Relaxed surfaces of RbKCuVSe4 (P2/c)

Miller indices refer to the conventional cell with roughly a = 5.6 Å, b = 13.6 Å, c = 8.1 Å, beta = 134.0°. A slab's termination, or an adsorbate's site, needn't be the most stable one. Unless it was free, the lattice is the bulk crystal's, which may come from another functional.

A (010) slab (2 Cu, 2 K, 2 Rb, 8 Se and 2 V atoms), relaxed in r2SCAN+rVV10 with the first 6 atoms held:
16
Lattice="5.6439 0 0 0.0258 5.8611 0 0 0 28.9297" pbc="T T F"
Se 5.573 3.027 12.421
Se 2.931 5.764 12.421
Rb 0 0 14.465
Rb 2.835 2.931 14.465
Se 2.739 0.097 16.509
Se 0.096 2.834 16.509
K 0.134 2.569 8.552
Se 5.555 5.576 9.702
Se 2.916 2.954 9.927
Cu 1.429 4.402 11.147
V 4.226 4.377 11.127
V 1.391 1.446 17.803
Cu 4.238 1.471 17.782
Se 0.081 0.023 19.003
Se 2.72 2.645 19.228
K 2.969 5.5 20.378

A (130) slab (8 Cu, 8 K, 8 Rb, 32 Se and 8 V atoms), relaxed in r2SCAN+rVV10 with the first 32 atoms held:
64
Lattice="8.1188 0 0 3.5976 17.8655 0 0 0 30.9324" pbc="T T F"
V 7.734 14.043 13.188
Cu 5.935 5.213 13.284
Se 7.8 11.804 13.689
Se 2.08 2.88 13.898
Se 5.885 2.889 13.888
Se 3.762 11.613 13.893
Rb 0 0 13.98
Rb 4.059 0 13.98
K 1.799 8.933 13.98
K 5.858 8.933 13.98
Se 7.954 6.252 14.068
Se 5.832 14.976 14.073
Se 9.636 14.986 14.063
Se 3.916 6.061 14.271
Cu 5.781 12.652 14.676
V 3.982 3.822 14.773
V 3.828 11.256 16.16
Cu 2.03 2.426 16.256
Se 3.895 9.017 16.661
Se 1.979 0.102 16.86
Se 6.294 0.092 16.87
Se 7.975 8.826 16.865
Se 4.049 3.465 17.039
K 1.953 6.145 16.952
K 6.012 6.145 16.952
Se 5.731 12.198 17.034
Se 10.045 12.189 17.044
Rb 3.752 15.078 16.952
Rb 7.811 15.078 16.952
Se 8.129 3.274 17.243
Cu 9.995 9.865 17.648
V 8.196 1.034 17.744
Se 7.571 0.312 7.888
Cu 1.468 0.256 8.889
Se 10.674 14.905 9.586
V 11.146 17.092 9.93
K 9.072 11.618 10.574
Rb 3.841 3.19 10.947
Se 1.613 5.749 10.856
Se 5.987 5.677 10.907
Se 7.517 14.388 10.947
Se 5.151 17.341 11.003
Rb 7.955 2.914 11.07
Se 5.873 0.122 11.21
Se 7.85 8.859 11.365
K 4.496 13.716 11.61
Cu 9.453 15.573 11.613
V 7.893 6.621 11.774
V 8.037 8.457 19.158
K 3.315 1.362 19.322
Cu 10.075 17.371 19.32
Se 8.08 6.219 19.568
Se 10.057 14.956 19.722
Rb 7.974 12.164 19.862
Se 6.258 15.602 19.929
Se 0.294 0.69 19.985
Se 9.942 9.401 20.025
Rb 3.97 11.888 19.986
Se 6.198 9.329 20.077
K 6.858 3.46 20.358
V 8.381 15.852 21.003
Se 5.256 0.173 21.346
Cu 6.343 14.822 22.043
Se 8.358 14.766 23.044

A (12-1) slab (6 Cu, 6 K, 6 Rb, 24 Se and 6 V atoms), relaxed in r2SCAN+rVV10 with the first 19 atoms held:
48
Lattice="5.8611 0 0 -0.0497 17.239 0 0 0 28.6612" pbc="T T F"
Se 2.814 5.4 12.18
Se 5.727 13.791 12.216
V 4.365 11.951 12.377
Cu 1.459 3.438 12.469
Se 5.732 10.113 12.529
Se 2.834 1.49 12.76
K -0.012 6.772 13.491
Rb 2.893 15.391 13.491
Se 3.002 12.053 14.222
Se 0.105 3.431 14.453
Cu 4.377 10.106 14.512
V 1.471 1.593 14.605
Se 3.023 8.143 14.802
Se 0.059 16.991 14.766
K 2.931 4.924 15.624
Rb -0.025 13.544 15.624
Se 2.838 1.705 16.445
Se 5.752 10.096 16.481
V 4.39 8.256 16.643
Se 5.586 0.284 7.804
Se 5.793 13.828 8.25
V 4.471 15.621 8.233
Cu 1.375 6.839 8.34
Se 2.854 5.158 8.474
Rb 2.76 1.865 8.995
K 0.195 10.793 9.355
Se 2.943 15.689 9.899
Se 0.108 7.303 10.14
Cu 4.384 13.751 10.225
V 1.461 5.311 10.342
Se 0.075 3.531 10.498
Se 3.092 11.748 10.453
Rb 5.813 0.084 11.367
K 2.885 8.666 11.581
Cu 1.444 16.998 16.738
Se 5.718 6.362 16.77
Se 2.771 15.011 16.959
K 0.13 3.099 17.84
Cu 3.95 6.195 18.332
Rb 2.988 11.75 18.314
Se 3.071 8.334 18.517
Se 0.282 17.188 18.848
V 1.438 15.17 18.871
Se 0.012 13.445 18.995
Se 3.341 4.297 19.423
K 3.275 0.993 19.835
Rb 0.794 6.378 20.186
Se 2.836 15.029 20.577

A (13-1) slab (8 Cu, 8 K, 8 Rb, 32 Se and 8 V atoms), relaxed in r2SCAN+rVV10 with the first 24 atoms held:
64
Lattice="5.8611 0 0 -0.0745 21.3646 0 0 0 29.9928" pbc="T T F"
Se 5.707 14.148 12.999
Se 0.084 3.549 13.123
V 4.34 15.979 13.218
Rb 0 0 13.275
V 1.447 5.385 13.333
K -0.037 10.682 13.275
Se 5.703 17.815 13.428
Se 0.08 7.216 13.551
Se 2.998 11.764 14.834
Se 2.834 1.18 14.946
Cu 4.352 13.745 14.942
K 2.906 8.446 14.996
Se 2.977 15.712 15.046
Rb 2.868 19.128 14.996
Cu 1.459 3.147 15.051
Se 2.814 5.128 15.159
Se 5.732 9.675 16.441
Se 0.034 20.441 16.565
K -0.012 6.21 16.717
V 4.365 11.507 16.66
Rb -0.05 16.892 16.717
V 1.471 0.912 16.775
Se 5.727 13.342 16.87
Se 0.105 2.744 16.993
Se 2.707 10.351 7.974
Se 2.947 20.671 8.139
Rb 3.085 7.124 8.26
Cu 1.176 11.951 8.298
Se 0.114 7.999 9.546
Se 5.78 18.878 9.68
V 1.355 9.922 9.842
V 4.263 20.568 9.874
Rb 5.637 4.517 9.993
K 0.202 15.769 9.987
Se 5.506 1.209 10.058
Se 5.783 11.794 10.149
Se 3.095 16.221 11.301
Se 2.728 5.606 11.397
Rb 2.645 2.073 11.461
Cu 4.352 18.285 11.508
Cu 1.393 7.612 11.565
Se 2.748 9.613 11.635
Se 2.892 20.169 11.743
K 2.81 12.984 11.754
Se 2.98 7.27 18.22
K 2.866 3.996 18.314
Cu 4.375 9.238 18.356
Rb 2.915 14.69 18.413
Se 2.728 18.042 18.384
Cu 1.364 20.01 18.528
Se 3.079 11.255 18.55
Se 2.759 0.685 18.703
K 5.678 1.446 19.9
Se -0.029 15.823 19.869
Se 5.552 4.932 20.013
V 4.318 7.047 20.084
Se 5.819 8.705 20.185
Rb 0.152 12.132 20.178
V 1.32 17.61 20.206
Se 0.184 19.637 20.617
K 3.168 20.114 21.582
Cu 4.187 5.22 21.789
Se 2.957 7.096 21.944
Se 2.617 17.043 21.896

A (12-1) slab (6 Cu, 6 K, 6 Rb, 24 Se and 6 V atoms), relaxed in r2SCAN+rVV10 with the first 18 atoms held:
48
Lattice="5.8611 0 0 -0.0497 17.239 0 0 0 28.466" pbc="T T F"
Se 5.707 13.808 11.984
Se 2.809 5.186 12.216
Rb 2.918 1.848 12.947
K 5.824 10.467 12.947
Se 2.977 15.749 13.678
Se 0.08 7.126 13.909
Cu 4.352 13.801 13.968
V 1.447 5.288 14.06
Se 0.084 3.448 14.222
Se 2.998 11.839 14.258
Rb 0 0 15.08
K 2.906 8.619 15.08
Se 2.814 5.4 15.901
Se 5.727 13.791 15.937
V 4.365 11.951 16.099
Cu 1.459 3.438 16.191
Se 5.732 10.113 16.25
Se 2.834 1.49 16.481
Se 2.85 9.14 8.11
K 0.838 0.182 8.535
Rb 3.205 5.788 8.621
Se 3.175 2.336 9.147
Se 0.058 10.741 9.708
Se 0.258 6.996 9.829
V 1.453 8.986 9.819
Se 3.047 15.494 9.932
Cu 3.902 0.431 10.15
K 3.039 12.195 10.274
Rb 0.077 3.664 10.707
Se 5.7 0.277 11.69
Se 2.783 9.107 11.735
V 4.345 15.601 11.824
Cu 1.45 7.12 11.922
Rb 2.884 15.354 17.034
K 5.764 6.682 17.174
Se 3.085 12.12 18.017
Se 0.048 3.333 18.125
Cu 4.401 10.139 18.247
V 1.461 1.583 18.307
Se 0.082 16.815 18.547
Se 2.931 8.218 18.559
Rb 0.182 13.228 19.313
K 2.669 4.961 19.49
Se 2.835 1.81 20.184
V 4.473 8.239 20.211
Se 5.823 10.013 20.209
Cu 1.373 0.114 20.347
Se 5.498 6.307 20.613
